Relaxed structures from a DFT study of HfCp(NMe2)3 adsorbed on Si(100)-(2×1), with one H on each dimer atom

They can include metastable forms and reference structures, such as a clean host or a free molecule. Learned potentials proposed many of the starting structures, and made any amorphous part.

A slab (C11H47HfN3Si56), relaxed in r2SCAN+rVV10 with the first 32 atoms held:
118
Lattice="10.8715 0 0 0 10.8715 0 0 0 34" pbc="T T F"
H 0.806 0.806 5.006
H 6.239 0.804 5
H 1.912 1.912 5.006
H 7.35 1.914 5
H 3.524 3.524 5.006
H 8.957 3.522 5
H 4.63 4.63 5.006
H 10.068 4.632 5
H 0.804 6.239 5
H 6.242 6.242 5.006
H 7.348 7.348 5.006
H 1.914 7.35 5
H 3.522 8.957 5
H 8.959 8.959 5.006
H 4.632 10.068 5
H 10.066 10.066 5.006
Si 0 0 5.928
Si 5.436 0 5.928
Si 2.718 2.718 5.928
Si 8.154 2.718 5.928
Si 0 5.436 5.928
Si 5.436 5.436 5.928
Si 2.718 8.154 5.928
Si 8.154 8.154 5.928
Si 4.077 1.359 7.287
Si 9.513 1.359 7.287
Si 1.359 4.077 7.287
Si 6.795 4.077 7.287
Si 4.077 6.795 7.287
Si 9.513 6.795 7.287
Si 1.359 9.513 7.287
Si 6.795 9.513 7.287
Si 8.133 0.021 8.644
Si 5.46 2.695 8.643
Si 10.849 2.741 8.644
Si 8.178 5.412 8.643
Si 2.693 5.462 8.642
Si 0.024 8.132 8.646
Si 5.411 8.177 8.643
Si 2.74 10.848 8.645
Si 1.357 1.358 9.92
Si 4.075 4.079 9.912
Si 6.794 6.795 9.914
Si 9.515 9.514 9.924
Si 6.798 1.357 10.082
Si 9.516 4.078 10.084
Si 1.36 6.798 10.087
Si 4.073 9.51 10.084
Si 0.002 0.002 11.245
Si 2.718 2.721 11.227
Si 5.431 5.439 11.227
Si 8.154 8.149 11.231
Si 8.16 2.715 11.481
Si 0.003 5.439 11.487
Si 2.716 8.156 11.495
Si 5.435 10.867 11.478
Si 9.59 1.286 12.738
Si 4.002 1.435 12.712
Si 1.44 4.003 12.724
Si 6.717 4.149 12.706
Si 4.154 6.716 12.732
Si 9.442 6.876 12.728
Si 6.868 9.431 12.718
Si 1.28 9.59 12.744
Si 2.22 0.516 13.946
Si 4.938 3.217 13.931
Si 3.236 4.916 13.943
Si 7.646 5.933 13.923
Si 5.948 7.642 13.947
Si 8.651 10.36 13.939
Si 0.513 2.222 13.951
Si 10.355 8.665 13.958
H 2.638 0.153 15.333
H 0.144 2.623 15.341
H 5.322 2.837 15.325
H 2.876 5.268 15.346
H 8.014 5.513 15.307
H 5.581 8.015 15.348
H 8.25 10.714 15.333
H 10.682 8.308 15.37
H 0.25 6.016 15.618
H 0.006 0.139 16.105
H 2.05 7.64 16.198
C 0.071 5.893 16.703
H 9.895 5.628 16.832
H 0.685 5.035 17.019
H 1.068 9.883 16.951
H 7.896 6.705 17.123
C 0.348 10.69 17.105
H 8.824 0.912 17.204
C 1.83 7.372 17.247
N 0.418 7.086 17.44
H 0.889 0.672 17.543
H 2.448 6.492 17.485
H 2.161 8.191 17.888
H 7.168 9.138 17.94
N 10.11 10.269 17.931
C 8.044 7.106 18.115
C 9.205 0.502 18.151
C 7.65 8.389 18.549
H 9.714 1.33 18.671
Hf 10.205 8.358 18.657
H 8.352 0.203 18.759
H 9.088 5.45 19.186
C 8.668 6.445 19.203
C 8.037 8.531 19.902
N 0.737 8.67 20.103
H 0.655 10.758 20.223
H 1.079 6.601 20.263
C 8.662 7.326 20.309
H 7.892 9.405 20.521
C 1.101 9.912 20.747
C 1.345 7.535 20.768
H 2.443 7.61 20.763
H 2.193 10.05 20.754
H 9.072 7.123 21.287
H 1.03 7.452 21.82
H 0.77 9.946 21.797

A slab (C11H47HfN3Si56), relaxed in r2SCAN+rVV10 with the first 32 atoms held:
118
Lattice="10.8715 0 0 0 10.8715 0 0 0 34" pbc="T T F"
H 0.806 0.806 5.006
H 6.239 0.804 5
H 1.912 1.912 5.006
H 7.35 1.914 5
H 3.524 3.524 5.006
H 8.957 3.522 5
H 4.63 4.63 5.006
H 10.068 4.632 5
H 0.804 6.239 5
H 6.242 6.242 5.006
H 7.348 7.348 5.006
H 1.914 7.35 5
H 3.522 8.957 5
H 8.959 8.959 5.006
H 4.632 10.068 5
H 10.066 10.066 5.006
Si 0 0 5.928
Si 5.436 0 5.928
Si 2.718 2.718 5.928
Si 8.154 2.718 5.928
Si 0 5.436 5.928
Si 5.436 5.436 5.928
Si 2.718 8.154 5.928
Si 8.154 8.154 5.928
Si 4.077 1.359 7.287
Si 9.513 1.359 7.287
Si 1.359 4.077 7.287
Si 6.795 4.077 7.287
Si 4.077 6.795 7.287
Si 9.513 6.795 7.287
Si 1.359 9.513 7.287
Si 6.795 9.513 7.287
Si 8.131 0.022 8.643
Si 5.457 2.697 8.644
Si 10.85 2.742 8.644
Si 8.179 5.413 8.643
Si 2.693 5.458 8.645
Si 0.026 8.128 8.643
Si 5.413 8.177 8.643
Si 2.741 10.848 8.643
Si 1.361 1.36 9.918
Si 4.073 4.077 9.92
Si 6.796 6.795 9.915
Si 9.515 9.51 9.914
Si 6.795 1.362 10.081
Si 9.518 4.081 10.085
Si 1.357 6.79 10.089
Si 4.074 9.51 10.083
Si 2.716 2.716 11.241
Si 5.433 5.442 11.228
Si 8.16 8.149 11.231
Si 0.001 10.87 11.228
Si 5.433 0.002 11.475
Si 8.157 2.723 11.478
Si 0.002 5.434 11.501
Si 2.715 8.149 11.486
Si 9.592 1.286 12.716
Si 4.003 1.43 12.727
Si 1.441 3.997 12.744
Si 6.718 4.157 12.711
Si 4.149 6.716 12.73
Si 9.433 6.87 12.742
Si 6.872 9.442 12.705
Si 1.281 9.586 12.722
Si 2.216 0.494 13.946
Si 0.512 2.194 13.947
Si 4.944 3.218 13.936
Si 7.625 5.949 13.942
Si 5.941 7.664 13.929
Si 10.351 8.681 13.94
Si 8.649 10.377 13.931
Si 3.24 4.919 13.955
H 2.588 0.1 15.339
H 0.122 2.539 15.345
H 5.358 2.835 15.318
H 7.951 5.569 15.346
H 5.593 8.07 15.322
H 10.711 8.342 15.347
H 8.268 10.752 15.326
H 2.877 5.279 15.357
H 10.447 6.042 15.726
H 3.139 7.593 15.701
H 0.734 4.793 16.212
H 2.765 2.56 16.416
H 9.872 4.533 16.458
C 10.673 5.288 16.495
H 1.628 7.828 16.599
C 2.706 7.705 16.708
H 4.929 6.1 16.819
H 3.846 3.791 17.078
H 3.119 8.636 17.128
C 3.14 3.008 17.355
H 9.284 7.331 17.434
N 2.997 6.566 17.548
H 0.754 1.942 17.705
N 10.779 5.894 17.815
C 4.417 6.391 17.752
H 3.699 2.215 17.878
H 4.901 7.312 18.114
N 2.066 3.536 18.156
H 8.697 5.838 18.171
C 9.54 6.547 18.163
H 4.616 5.6 18.484
C 1.157 2.488 18.572
Hf 1.701 5.482 18.691
H 0.304 2.901 19.119
H 9.601 7.012 19.146
H 1.648 1.746 19.223
H 0.493 7.888 20.43
H 3.161 7.661 20.479
C 1.046 6.985 20.64
C 2.453 6.868 20.671
C 0.493 5.71 20.927
H 3.764 5.101 21.037
C 2.771 5.519 20.954
H 10.312 5.471 20.97
C 1.557 4.808 21.126
H 1.469 3.755 21.346

A slab (C11H47HfN3Si56), relaxed in r2SCAN+rVV10 with the first 32 atoms held:
118
Lattice="10.8715 0 0 0 10.8715 0 0 0 34" pbc="T T F"
H 0.806 0.806 5.006
H 6.239 0.804 5
H 1.912 1.912 5.006
H 7.35 1.914 5
H 3.524 3.524 5.006
H 8.957 3.522 5
H 4.63 4.63 5.006
H 10.068 4.632 5
H 0.804 6.239 5
H 6.242 6.242 5.006
H 7.348 7.348 5.006
H 1.914 7.35 5
H 3.522 8.957 5
H 8.959 8.959 5.006
H 4.632 10.068 5
H 10.066 10.066 5.006
Si 0 0 5.928
Si 5.436 0 5.928
Si 2.718 2.718 5.928
Si 8.154 2.718 5.928
Si 0 5.436 5.928
Si 5.436 5.436 5.928
Si 2.718 8.154 5.928
Si 8.154 8.154 5.928
Si 4.077 1.359 7.287
Si 9.513 1.359 7.287
Si 1.359 4.077 7.287
Si 6.795 4.077 7.287
Si 4.077 6.795 7.287
Si 9.513 6.795 7.287
Si 1.359 9.513 7.287
Si 6.795 9.513 7.287
Si 8.13 0.025 8.645
Si 5.458 2.694 8.645
Si 10.847 2.741 8.643
Si 8.178 5.412 8.643
Si 2.696 5.459 8.644
Si 0.023 8.13 8.644
Si 5.414 8.177 8.643
Si 2.743 10.849 8.643
Si 1.359 1.361 9.914
Si 4.078 4.077 9.92
Si 6.796 6.794 9.917
Si 9.512 9.513 9.917
Si 6.795 1.36 10.088
Si 9.51 4.074 10.085
Si 1.36 6.794 10.084
Si 4.082 9.516 10.083
Si 2.712 2.721 11.232
Si 5.445 5.431 11.235
Si 8.152 8.156 11.233
Si 0.005 10.87 11.229
Si 5.437 0.002 11.491
Si 8.15 2.718 11.492
Si 0 5.431 11.481
Si 2.725 8.155 11.478
Si 9.593 1.279 12.72
Si 3.998 1.445 12.722
Si 1.432 4.001 12.731
Si 6.715 4.149 12.744
Si 4.159 6.719 12.714
Si 9.437 6.867 12.714
Si 6.87 9.434 12.736
Si 1.293 9.59 12.72
Si 2.214 0.51 13.943
Si 0.501 2.208 13.949
Si 3.222 4.943 13.938
Si 7.653 5.948 13.947
Si 5.941 7.64 13.95
Si 10.382 8.645 13.929
Si 8.687 10.345 13.93
Si 4.914 3.229 13.957
H 2.61 0.132 15.332
H 0.097 2.58 15.338
H 2.84 5.363 15.319
H 8.053 5.595 15.341
H 5.554 8.004 15.345
H 10.753 8.272 15.328
H 8.359 10.697 15.34
H 5.246 2.82 15.355
H 7.501 3.164 15.777
H 6.171 10.6 16.099
H 2.476 2.904 16.283
H 7.737 1.547 16.444
C 7.609 2.593 16.713
H 6.033 4.757 16.951
H 3.773 3.787 17.096
H 3.818 9.878 17.144
C 5.971 10.432 17.148
H 8.54 2.945 17.186
H 1.567 0.862 17.346
C 2.901 3.155 17.271
N 6.472 2.78 17.584
C 4.729 10.047 17.698
H 2.144 3.758 17.796
C 6.301 4.197 17.863
N 3.248 1.966 18.015
H 7.935 10.858 18.119
C 6.899 10.569 18.211
C 2.066 1.173 18.277
H 7.228 4.643 18.254
Hf 5.17 1.527 18.561
H 5.515 4.364 18.605
H 2.307 0.274 18.847
H 1.327 1.745 18.86
C 4.88 9.966 19.101
C 6.225 10.284 19.418
H 4.11 9.707 19.814
N 5.207 2.343 20.434
H 6.651 10.313 20.409
H 7.306 2.24 20.474
H 3.153 2.616 20.732
C 6.466 2.476 21.134
C 4.092 2.696 21.282
H 6.616 3.505 21.497
H 4.181 3.73 21.651
H 6.53 1.812 22.011
H 4.025 2.047 22.17

A slab (C11H47HfN3Si56), relaxed in r2SCAN+rVV10 with the first 32 atoms held:
118
Lattice="10.8715 0 0 0 10.8715 0 0 0 34" pbc="T T F"
H 0.806 0.806 5.006
H 6.239 0.804 5
H 1.912 1.912 5.006
H 7.35 1.914 5
H 3.524 3.524 5.006
H 8.957 3.522 5
H 4.63 4.63 5.006
H 10.068 4.632 5
H 0.804 6.239 5
H 6.242 6.242 5.006
H 7.348 7.348 5.006
H 1.914 7.35 5
H 3.522 8.957 5
H 8.959 8.959 5.006
H 4.632 10.068 5
H 10.066 10.066 5.006
Si 0 0 5.928
Si 5.436 0 5.928
Si 2.718 2.718 5.928
Si 8.154 2.718 5.928
Si 0 5.436 5.928
Si 5.436 5.436 5.928
Si 2.718 8.154 5.928
Si 8.154 8.154 5.928
Si 4.077 1.359 7.287
Si 9.513 1.359 7.287
Si 1.359 4.077 7.287
Si 6.795 4.077 7.287
Si 4.077 6.795 7.287
Si 9.513 6.795 7.287
Si 1.359 9.513 7.287
Si 6.795 9.513 7.287
Si 8.13 0.023 8.643
Si 5.459 2.693 8.644
Si 10.849 2.742 8.643
Si 8.175 5.414 8.644
Si 2.696 5.46 8.642
Si 0.024 8.132 8.644
Si 5.415 8.177 8.646
Si 2.744 10.846 8.644
Si 1.361 1.359 9.914
Si 4.078 4.078 9.915
Si 6.796 6.795 9.923
Si 9.511 9.512 9.917
Si 6.791 1.352 10.085
Si 9.51 4.076 10.082
Si 1.366 6.8 10.083
Si 4.082 9.514 10.088
Si 10.87 0.002 11.227
Si 2.723 2.715 11.227
Si 5.432 5.437 11.236
Si 8.155 8.156 11.239
Si 8.148 2.713 11.479
Si 0.002 5.441 11.472
Si 2.727 8.156 11.49
Si 5.438 10.866 11.501
Si 9.582 1.279 12.718
Si 3.999 1.439 12.733
Si 1.432 4.003 12.704
Si 6.714 4.146 12.719
Si 4.163 6.723 12.739
Si 9.449 6.873 12.722
Si 6.874 9.425 12.747
Si 1.287 9.597 12.717
Si 2.189 0.529 13.933
Si 0.492 2.227 13.925
Si 3.213 4.928 13.931
Si 7.664 5.926 13.927
Si 10.384 8.661 13.942
Si 4.925 3.231 13.954
Si 5.961 7.626 13.973
Si 8.67 10.36 13.952
H 2.525 0.186 15.34
H 0.12 2.607 15.321
H 2.787 5.301 15.312
H 8.066 5.513 15.304
H 10.806 8.28 15.322
H 8.292 10.748 15.343
H 5.3 2.86 15.352
H 5.616 7.954 15.391
H 3.156 8.465 15.699
H 4.92 10.21 15.791
H 8.773 8.222 16.526
C 3.092 8.562 16.8
C 4.81 10.205 16.89
H 4.016 5.769 17.012
H 2.335 9.336 16.998
H 4.093 0.129 17.145
H 6.64 5.336 17.129
H 2.718 7.62 17.2
H 5.779 10.48 17.316
H 8.288 6.745 17.362
N 4.365 8.913 17.379
C 8.583 7.781 17.517
H 8.341 10.412 17.651
C 4.613 5.783 17.91
C 6.004 5.562 17.971
H 9.547 7.784 18.05
N 7.575 8.522 18.241
C 8.09 9.845 18.56
Hf 5.637 8.002 18.7
H 7.362 10.422 19.131
C 4.15 6.042 19.221
H 9.013 9.775 19.156
C 6.41 5.685 19.322
H 3.132 6.268 19.505
H 7.419 5.584 19.694
H 3.605 10.22 19.693
C 5.262 5.977 20.097
N 5.341 9.223 20.301
C 4.251 10.135 20.568
H 4.623 0.269 20.818
H 5.238 6.136 21.165
H 7.052 8.421 21.226
C 6.221 9.099 21.445
H 3.635 9.802 21.417
H 6.659 10.07 21.721
H 5.696 8.715 22.334

The free adsorbate (C11H23HfN3), relaxed in r2SCAN+rVV10:
38
C11H23HfN3
Hf -0.317 -0.105 0.044
C -2.496 -1.337 -0.528
C -1.859 -2.053 0.515
C -1.847 -1.229 1.664
C -2.475 -0.004 1.328
C -2.879 -0.076 -0.024
H -2.663 -1.687 -1.535
H -1.44 -3.045 0.441
H -1.425 -1.482 2.625
H -2.608 0.838 1.992
H -3.373 0.703 -0.584
C 2.211 -1.135 -1.287
N 0.77 -1.322 -1.205
C 0.384 -2.41 -2.078
H 2.747 -2.062 -1.033
H 2.524 -0.854 -2.305
H 2.546 -0.356 -0.601
H -0.686 -2.603 -2.029
H 0.636 -2.194 -3.127
H 0.909 -3.342 -1.812
C 1.496 1.475 2.091
N 1.064 0.225 1.508
C 1.621 -0.909 2.215
H 1.082 2.316 1.533
H 1.18 1.571 3.142
H 2.593 1.563 2.08
H 1.313 -0.932 3.273
H 1.306 -1.85 1.754
H 2.721 -0.891 2.199
C -1.334 2.857 -0.554
N -0.399 1.773 -0.752
C 0.649 2.18 -1.672
H -1.837 3.142 -1.492
H -2.101 2.592 0.174
H -0.823 3.758 -0.181
H 1.362 1.372 -1.841
H 1.208 3.046 -1.284
H 0.239 2.469 -2.651
